Relaxed structures from a DFT study of one added water molecule (whole or as two hydroxyls) in amorphous In-Ga-Zn oxide (In:Ga:Zn = 2:1:3)

They can include metastable forms and reference structures, such as a clean host or a free molecule. Learned potentials proposed many of the starting structures, and made any amorphous part.

A periodic cell (Ga12H2In24O91Zn36), relaxed in r2SCAN:
165
Lattice="12.7144 0 0 0 12.7144 0 0 0 12.7144" pbc="T T T"
O 9.512 3.402 0.145
Zn 10.193 11.008 0.067
O 1.713 3.292 0.154
O 12.201 11.255 0.246
Zn 0.022 9.305 0.54
O 9.097 0 0.599
Zn 10.349 7.792 0.628
Zn 7.631 9.199 0.594
O 11.835 1.461 0.69
Zn 9.879 1.784 1.035
O 2.307 6.026 0.974
O 1.841 9.363 0.985
Zn 5.204 11.198 1.046
O 5.734 0.301 1.1
In 3.444 4.235 1.126
Zn 4.631 7.372 1.131
O 9.527 9.498 1.178
O 1.859 0.504 1.257
Ga 0.092 12.658 1.317
Zn 0.213 2.944 1.404
In 7.176 5.829 1.387
Ga 0.44 5.959 1.353
O 11.806 4.572 1.479
O 12.154 7.558 1.517
O 6.533 7.84 1.451
O 5.08 5.481 1.847
O 7.089 10.637 1.882
In 7.534 0.065 2.125
O 8.96 5.937 2.294
O 4.232 10.461 2.576
O 9.724 2.319 2.94
O 3.605 3.192 2.926
In 2.528 9.234 2.9
Zn 2.431 1.35 2.975
O 6.917 1.893 2.971
O 12.243 12.43 3.043
In 10.361 4.451 3.059
O 4.276 7.845 3.08
O 0.939 2.697 3.169
In 6.007 9.173 3.192
In 9.041 10.15 3.218
O 0.871 5.689 3.308
Zn 11.904 7.925 3.434
Zn 10.603 0.664 3.504
Ga 4.885 6.131 3.605
H 1.192 6.625 3.588
O 8.986 12.238 3.579
Zn 5.148 2.204 3.813
O 1.135 8.096 3.907
O 7.869 8.58 3.889
O 3.902 0.757 4.043
O 10.73 9.293 4.002
In 2.19 4.22 4.091
Ga 8.028 2.676 4.163
O 10.84 6.37 4.168
O 6.528 6.049 4.341
In 8.606 6.679 4.333
O 8.699 4.386 4.53
O 2.032 10.707 4.47
In 4.057 11.506 4.498
O 6.041 10.741 4.599
Zn 12.553 2.298 4.76
O 3.664 5.516 4.787
O 11.283 3.667 4.912
In 0.243 11.84 4.987
O 1.248 1.058 5.295
O 6.187 2.997 5.32
O 11.19 0.436 5.424
In 12.18 5.537 5.555
O 8.614 1.89 5.758
O 8.78 10.549 5.752
O 1.127 4.212 5.882
Zn 6.396 4.839 5.949
In 1.481 8.904 5.862
In 10.304 9.117 6.027
O 12.385 10.041 5.976
In 9.153 12.582 6.007
Zn 3.888 6.807 6.208
Ga 6.952 10.638 6.173
O 3.541 8.653 6.257
In 9.576 3.813 6.43
O 9.05 7.392 6.374
O 0.357 7.161 6.465
O 4.156 11.195 6.543
Zn 6.659 1.733 6.72
Ga 1.907 1.722 6.847
O 7.121 12.382 6.889
O 5.547 6.267 7.093
Zn 11.643 1.009 7.29
O 3.113 3.044 7.304
O 7.907 4.866 7.265
O 11.03 5.136 7.316
O 6.388 9.277 7.289
O 0.18 12.093 7.398
Ga 2.013 4.487 7.479
Ga 4.54 9.574 7.632
In 7.296 7.345 7.699
H 1.107 12.302 7.703
O 2.817 6.12 7.766
O 0.397 2.169 7.916
Ga 4.092 12.424 7.859
O 9.966 0.02 8.021
O 10.489 2.642 7.961
O 10.695 9.65 7.98
Ga 12.442 10.341 7.953
O 2.397 0.356 8.055
O 5.145 1.195 8.087
Zn 10.171 6.579 8.141
O 1.259 9.254 8.091
In 0.856 7.067 8.476
O 7.642 1.986 8.593
Zn 11.877 3.807 8.688
Zn 6.689 0.14 8.826
Ga 9.37 1.591 8.919
Zn 7.313 3.966 8.889
O 0.835 4.866 8.887
Zn 4.151 2.636 9.007
In 4.509 6.115 9.049
O 4.728 11.109 8.972
O 8.925 7.627 9.184
O 4.165 8.46 9.164
Zn 1.272 1.303 9.427
O 5.405 4.089 9.404
O 11.649 7.23 9.374
O 6.319 6.943 9.676
Zn 2.437 9.264 9.68
Zn 10.461 11.85 9.68
O 12.097 10.802 9.786
In 10.509 8.972 9.969
O 2.538 2.573 10.206
O 8.667 4.581 10.164
O 1.57 7.632 10.438
O 7.154 12.117 10.46
O 10.03 0.97 10.562
O 12 3.449 10.724
O 3.401 5.286 10.83
In 8.053 6.536 10.824
Zn 5.438 8.473 10.823
Zn 7.588 10.373 10.758
Zn 4.305 11.543 10.765
In 1.404 4.251 10.896
O 9.544 10.633 10.921
O 2.373 10.694 10.966
O 0.678 0.621 11.105
Zn 12.498 7.295 11.163
Zn 0.57 11.352 11.181
Zn 5.162 4.392 11.332
O 4.199 0.6 11.427
Zn 11.697 1.64 11.407
O 7.357 8.669 11.467
Zn 8.324 0.48 11.563
O 7.105 1.961 11.744
Zn 7.993 3.624 11.713
Zn 2.584 6.752 11.84
O 11.484 8.739 11.872
In 2.449 1.435 12.122
In 10.881 4.719 12.091
O 0.155 5.671 12.081
O 4.098 7.873 12.144
O 5.034 10.328 12.075
O 6.782 5.235 12.163
O 9.701 6.455 12.152
Ga 5.517 1.446 12.42
Zn 3.203 9.655 12.434
O 4.566 3.034 12.604

A periodic cell (Ga12H2In24O91Zn36), relaxed in HSE06:
165
Lattice="12.7144 0 0 0 12.7144 0 0 0 12.7144" pbc="T T T"
O 1.724 3.286 0.145
O 9.548 3.371 0.093
Zn 10.184 11.017 0.063
O 12.195 11.26 0.254
O 9.088 0.012 0.588
Zn 10.371 7.806 0.592
Zn 7.616 9.192 0.592
Zn 0.022 9.312 0.561
O 11.846 1.462 0.69
Zn 9.894 1.786 1.046
O 2.305 5.999 0.965
O 1.836 9.374 1.027
O 5.765 0.311 1.088
In 3.447 4.229 1.129
Zn 4.627 7.374 1.146
Zn 5.197 11.219 1.06
O 9.521 9.496 1.161
O 1.849 0.512 1.253
Ga 0.088 12.659 1.323
Zn 0.222 2.948 1.402
In 7.161 5.835 1.399
Ga 0.441 5.962 1.353
O 11.805 4.574 1.493
O 12.152 7.558 1.522
O 6.529 7.835 1.459
O 5.076 5.489 1.857
O 7.083 10.634 1.88
In 7.544 0.052 2.119
O 8.932 5.894 2.313
O 4.231 10.469 2.592
O 9.743 2.316 2.942
O 3.61 3.215 2.934
In 2.533 9.252 2.926
Zn 2.442 1.364 2.965
O 6.936 1.865 2.984
In 10.362 4.45 3.075
O 4.289 7.864 3.094
O 12.252 12.433 3.05
O 0.967 2.725 3.165
In 6.014 9.184 3.191
In 9.046 10.128 3.195
O 0.886 5.711 3.299
Zn 11.905 7.917 3.446
Zn 10.591 0.639 3.524
O 8.99 12.198 3.55
Ga 4.894 6.148 3.609
H 1.195 6.641 3.582
Zn 5.159 2.199 3.811
O 1.141 8.113 3.916
O 7.875 8.572 3.866
O 3.907 0.752 4.029
O 10.709 9.273 4.016
In 2.202 4.255 4.085
Ga 8.037 2.665 4.167
O 10.837 6.358 4.181
O 6.536 6.051 4.339
In 8.603 6.677 4.333
O 8.708 4.37 4.536
O 2.043 10.717 4.489
In 4.062 11.514 4.503
O 6.035 10.728 4.6
Zn 12.586 2.332 4.746
O 3.667 5.545 4.784
O 11.29 3.671 4.914
In 0.245 11.836 4.985
O 1.231 1.056 5.297
O 6.197 2.991 5.319
O 11.176 0.395 5.43
In 12.17 5.533 5.572
O 8.631 1.871 5.747
O 8.758 10.559 5.774
O 1.134 4.22 5.865
Zn 6.422 4.845 5.943
In 1.471 8.898 5.869
In 10.268 9.132 6.026
O 12.388 10.04 5.965
In 9.151 12.573 6.025
Zn 3.897 6.818 6.228
Ga 6.927 10.657 6.18
O 3.521 8.663 6.289
In 9.578 3.8 6.428
O 9.023 7.406 6.375
O 0.391 7.13 6.466
O 4.215 11.212 6.538
Zn 6.668 1.728 6.713
Ga 1.895 1.717 6.843
O 7.12 12.394 6.89
O 5.571 6.286 7.098
Zn 11.641 0.997 7.277
O 3.095 3.037 7.298
O 7.92 4.836 7.252
O 11.019 5.133 7.312
O 6.383 9.302 7.313
O 0.184 12.082 7.394
Ga 2.012 4.489 7.467
Ga 4.531 9.579 7.648
In 7.286 7.384 7.717
H 1.106 12.296 7.692
O 2.834 6.103 7.773
O 0.391 2.16 7.909
Ga 12.44 10.333 7.937
Ga 4.088 12.422 7.861
O 9.963 0.019 8.021
O 2.393 0.351 8.033
O 10.492 2.638 7.952
O 10.703 9.629 7.965
O 5.138 1.187 8.102
Zn 10.158 6.582 8.135
O 1.243 9.239 8.089
In 0.86 7.057 8.473
O 7.655 1.991 8.581
Zn 11.879 3.803 8.686
Zn 6.697 0.176 8.834
Ga 9.378 1.591 8.91
Zn 7.311 3.973 8.884
O 0.843 4.861 8.88
Zn 4.146 2.648 8.994
In 4.521 6.116 9.044
O 4.637 11.092 8.989
O 8.922 7.638 9.192
O 4.166 8.447 9.171
Zn 1.285 1.302 9.415
O 5.399 4.098 9.398
O 11.651 7.227 9.358
O 6.323 6.937 9.682
Zn 2.429 9.248 9.679
Zn 10.45 11.848 9.679
O 12.084 10.798 9.765
In 10.537 8.969 9.957
O 2.534 2.57 10.209
O 8.643 4.596 10.162
O 1.569 7.606 10.424
O 7.181 12.107 10.436
O 10.028 0.969 10.551
O 12.007 3.462 10.726
Zn 7.617 10.361 10.724
O 3.403 5.281 10.819
In 8.056 6.537 10.824
Zn 5.421 8.467 10.84
Zn 4.255 11.542 10.789
In 1.411 4.246 10.89
O 9.56 10.607 10.911
O 2.338 10.666 10.979
O 0.669 0.623 11.09
Zn 12.501 7.274 11.145
Zn 0.545 11.354 11.171
Zn 5.174 4.403 11.329
Zn 11.69 1.654 11.406
O 4.173 0.602 11.468
O 7.336 8.676 11.464
Zn 8.308 0.501 11.556
O 7.08 1.975 11.712
Zn 7.999 3.631 11.72
Zn 2.596 6.738 11.832
O 11.517 8.736 11.856
In 2.418 1.429 12.118
In 10.895 4.722 12.106
O 0.157 5.661 12.085
O 9.716 6.45 12.137
O 4.996 10.341 12.1
O 6.798 5.246 12.18
O 4.082 7.878 12.164
Ga 5.508 1.461 12.425
Zn 3.177 9.653 12.452
O 4.59 3.062 12.618

A periodic cell (Ga12H2In24O91Zn36), relaxed in r2SCAN:
165
Lattice="12.7144 0 0 0 12.7144 0 0 0 12.7144" pbc="T T T"
O 1.77 3.269 0.114
Zn 10.203 11.047 0.166
O 12.179 11.251 0.348
Zn 7.807 9.209 0.551
Zn 12.618 9.29 0.648
O 9.159 0.068 0.67
O 11.867 1.525 0.667
Zn 5.302 11.219 0.865
Zn 9.943 1.887 1.028
O 1.787 9.256 1.014
O 5.832 0.325 1.073
In 3.468 4.206 1.111
O 2.311 5.986 1.124
Zn 4.647 7.41 1.112
Zn 10.106 7.469 1.135
Ga 0.148 0.012 1.245
O 1.927 0.532 1.264
O 6.586 7.839 1.304
O 9.677 9.455 1.291
Zn 0.244 3.01 1.363
O 11.74 4.583 1.413
In 7.152 5.819 1.42
Ga 0.422 5.993 1.5
O 12.054 7.6 1.56
O 7.123 10.662 1.664
O 5.089 5.512 1.816
O 9.045 6.038 2.153
In 7.574 12.708 2.196
O 4.289 10.487 2.424
Zn 2.492 1.476 2.939
O 9.773 2.366 2.925
In 2.578 9.285 2.9
O 6.955 1.845 3.026
O 3.629 3.313 2.982
In 6.108 9.246 3
O 12.272 12.505 2.972
O 0.982 2.76 3.123
In 10.457 4.493 3.095
O 4.371 7.912 3.054
O 0.546 5.678 3.375
In 9.284 10.103 3.424
Zn 10.683 0.754 3.529
Ga 4.885 6.183 3.581
Zn 12.05 7.891 3.587
O 9.108 12.208 3.582
O 7.96 8.553 3.656
Zn 5.179 2.285 3.873
In 2.115 4.485 3.947
O 3.933 0.844 4.01
O 1.166 8.334 4.019
Ga 8.093 2.665 4.163
O 6.553 5.981 4.246
O 10.752 6.418 4.18
In 8.587 6.687 4.33
O 6.215 10.89 4.31
In 4.189 11.591 4.34
O 10.944 9.31 4.397
O 2.201 10.855 4.391
O 8.723 4.411 4.452
Zn 0.031 2.531 4.818
O 3.656 5.622 4.775
In 0.419 11.97 4.782
O 11.3 3.708 4.946
O 1.243 1.133 5.337
O 11.231 0.321 5.426
O 6.237 2.958 5.405
In 12.182 5.637 5.544
O 8.74 1.915 5.737
O 8.716 10.475 5.728
O 1.126 4.26 5.822
Zn 6.352 4.818 5.924
In 1.492 9.015 5.943
In 9.171 12.528 5.912
Ga 6.752 10.776 6.052
Zn 3.871 6.88 6.221
O 8.873 7.427 6.299
O 3.543 8.746 6.328
In 10.157 9.052 6.329
O 0.112 10.613 6.291
In 9.607 3.85 6.401
O 4.671 11.284 6.4
O 0.218 7.314 6.505
Zn 6.726 1.636 6.783
O 7.218 12.438 6.766
Ga 1.907 1.565 6.97
O 5.516 6.235 7.07
Zn 11.549 1.052 7.167
O 7.915 4.909 7.228
O 6.399 9.25 7.178
O 3.075 2.953 7.309
Ga 2.068 4.46 7.386
O 11.048 5.125 7.35
O 2.802 6.109 7.728
In 7.321 7.198 7.69
Ga 4.592 9.519 7.687
Ga 4.234 12.379 7.806
O 2.451 0.099 7.942
O 10.485 2.633 7.944
O 0.347 1.841 8.009
O 9.969 12.69 7.973
H 7.379 9.873 8.142
Ga 12.641 10.37 8.089
O 1.283 9.135 8.225
O 10.952 9.594 8.173
O 5.165 1.19 8.263
H 7.989 11.305 8.282
In 0.746 6.96 8.49
O 7.692 2.089 8.61
O 8.092 10.4 8.64
Zn 11.973 3.65 8.658
Zn 7.303 4.056 8.85
O 0.877 4.743 8.808
Zn 10.093 5.955 8.773
Ga 9.393 1.528 8.885
O 4.561 10.977 8.936
Zn 4.034 2.636 9.053
In 4.471 6.123 9.076
O 8.965 7.533 9.168
O 4.243 8.367 9.193
Zn 1.175 0.655 9.414
O 5.405 4.059 9.385
O 12.49 11.667 9.354
Zn 6.475 0.88 9.643
O 11.634 6.947 9.616
Zn 10.533 11.796 9.635
O 6.349 6.873 9.671
Zn 2.501 9.099 9.762
O 8.799 4.772 10.036
O 2.418 2.379 10.137
In 10.479 8.734 10.074
O 1.708 7.395 10.359
O 10.055 0.953 10.54
Zn 7.755 10.441 10.61
O 12.023 3.47 10.721
Zn 4.149 11.504 10.723
O 7.145 12.199 10.697
In 1.426 4.152 10.838
O 3.427 5.174 10.862
In 8.026 6.658 10.918
Zn 5.452 8.53 10.881
O 2.302 10.602 10.961
O 9.761 10.593 10.958
Zn 0.425 11.101 11.219
O 0.677 0.494 11.279
Zn 5.231 4.375 11.32
Zn 12.69 7.369 11.276
O 4.266 0.584 11.393
Zn 11.756 1.635 11.371
O 7.039 2.014 11.444
O 7.414 8.743 11.427
O 12.134 9.178 11.407
Zn 8.072 3.65 11.547
Zn 8.423 0.524 11.665
Zn 2.581 6.606 11.931
In 10.949 4.829 12.05
O 9.873 6.709 12.049
O 4.931 10.269 11.986
In 2.45 1.377 12.071
O 4.064 7.807 12.122
O 6.894 5.202 12.151
O 0.242 5.708 12.155
Ga 5.563 1.454 12.421
Zn 3.129 9.597 12.466
O 4.675 3.05 12.632
O 9.558 3.416 12.68

A periodic cell (Ga12H2In24O91Zn36), relaxed in HSE06:
165
Lattice="12.7144 0 0 0 12.7144 0 0 0 12.7144" pbc="T T T"
O 1.786 3.268 0.105
Zn 10.211 11.033 0.152
O 12.184 11.253 0.349
Zn 7.79 9.214 0.555
O 9.163 0.071 0.656
O 11.88 1.525 0.668
Zn 12.629 9.287 0.652
Zn 5.303 11.234 0.879
O 5.869 0.334 1.048
Zn 9.96 1.885 1.04
O 1.789 9.263 1.042
In 3.476 4.205 1.113
O 2.312 5.965 1.124
Zn 4.639 7.41 1.131
Zn 10.111 7.46 1.131
Ga 0.147 0.01 1.25
O 1.918 0.545 1.25
O 6.578 7.847 1.312
O 9.667 9.452 1.286
Zn 0.26 3.01 1.361
O 11.74 4.578 1.439
In 7.151 5.843 1.41
Ga 0.423 5.995 1.509
O 12.053 7.597 1.572
O 7.121 10.668 1.68
O 5.102 5.52 1.824
O 9.03 6.031 2.165
In 7.592 12.71 2.175
O 4.293 10.485 2.425
Zn 2.509 1.491 2.917
O 9.793 2.359 2.932
In 2.579 9.307 2.915
O 6.979 1.826 3.032
O 3.638 3.341 2.983
In 6.107 9.25 3.005
O 12.289 12.508 2.979
O 1.012 2.784 3.118
In 10.457 4.494 3.113
O 4.378 7.923 3.069
O 0.561 5.696 3.379
In 9.274 10.093 3.41
Zn 10.678 0.724 3.545
Ga 4.899 6.194 3.583
Zn 12.05 7.891 3.602
O 7.959 8.55 3.647
O 9.103 12.183 3.565
Zn 5.196 2.285 3.868
In 2.128 4.512 3.943
O 3.949 0.845 3.977
O 1.157 8.382 4.031
Ga 8.117 2.65 4.158
O 10.749 6.406 4.199
O 6.559 5.989 4.256
In 8.584 6.688 4.325
O 6.185 10.863 4.325
In 4.193 11.604 4.333
O 10.905 9.293 4.411
O 2.218 10.891 4.354
O 8.729 4.399 4.451
Zn 0.068 2.563 4.804
O 3.66 5.646 4.766
In 0.439 11.97 4.779
O 11.308 3.709 4.948
O 1.227 1.131 5.347
O 11.219 0.276 5.431
O 6.244 2.952 5.406
In 12.179 5.625 5.555
O 8.76 1.906 5.728
O 8.683 10.486 5.724
O 1.139 4.263 5.811
Zn 6.377 4.818 5.916
In 9.159 12.52 5.911
In 1.494 8.984 5.964
Ga 6.72 10.786 6.06
Zn 3.879 6.872 6.24
O 8.832 7.433 6.294
In 10.086 9.06 6.319
O 0.182 10.62 6.289
In 9.608 3.847 6.397
O 3.531 8.742 6.361
O 4.667 11.305 6.395
O 0.294 7.252 6.508
Zn 6.723 1.634 6.782
O 7.215 12.443 6.754
Ga 1.893 1.567 6.972
Zn 11.53 1.052 7.15
O 5.529 6.234 7.08
O 7.928 4.901 7.219
O 6.386 9.262 7.197
O 3.056 2.951 7.309
O 11.039 5.122 7.346
Ga 2.066 4.464 7.382
O 2.825 6.088 7.748
In 7.311 7.2 7.7
Ga 4.584 9.509 7.71
Ga 4.219 12.377 7.806
O 2.445 0.111 7.94
O 10.48 2.635 7.936
O 0.331 1.835 8.002
O 9.953 12.694 7.968
O 10.952 9.577 8.122
H 7.374 9.879 8.132
Ga 12.636 10.359 8.067
O 1.257 9.111 8.236
O 5.154 1.177 8.275
H 8.004 11.298 8.262
In 0.75 6.946 8.502
O 7.692 2.093 8.601
O 8.093 10.398 8.621
Zn 11.977 3.639 8.66
Zn 7.299 4.064 8.843
O 0.881 4.74 8.807
Zn 10.081 5.952 8.775
Ga 9.389 1.532 8.87
O 4.511 10.972 8.934
Zn 4.028 2.637 9.042
In 4.487 6.117 9.079
O 8.967 7.546 9.173
O 4.245 8.357 9.213
O 12.48 11.638 9.345
Zn 1.162 0.649 9.4
O 5.399 4.063 9.386
Zn 6.484 0.89 9.64
O 11.628 6.96 9.596
Zn 10.535 11.823 9.635
O 6.361 6.861 9.666
Zn 2.488 9.081 9.764
O 8.78 4.782 10.027
In 10.496 8.751 10.03
O 2.414 2.386 10.14
O 1.687 7.383 10.37
O 10.053 0.963 10.523
Zn 7.773 10.442 10.591
O 12.034 3.483 10.727
Zn 4.131 11.504 10.733
O 7.161 12.201 10.681
In 1.434 4.15 10.836
O 3.427 5.178 10.86
In 8.036 6.665 10.912
Zn 5.441 8.537 10.909
O 9.773 10.585 10.935
O 2.291 10.585 10.968
Zn 0.419 11.094 11.214
O 0.667 0.494 11.259
Zn 5.238 4.383 11.32
Zn 12.661 7.35 11.268
O 4.242 0.588 11.42
Zn 11.75 1.648 11.373
O 7.03 2.027 11.436
O 7.406 8.748 11.425
O 12.108 9.162 11.419
Zn 8.081 3.665 11.558
Zn 8.418 0.541 11.657
Zn 2.586 6.604 11.93
O 4.919 10.284 12
In 2.424 1.375 12.059
In 10.963 4.816 12.08
O 9.863 6.662 12.066
O 4.051 7.818 12.146
O 6.91 5.219 12.156
O 0.235 5.703 12.174
Ga 5.555 1.468 12.416
Zn 3.12 9.605 12.481
O 4.702 3.075 12.649
O 9.586 3.387 12.65
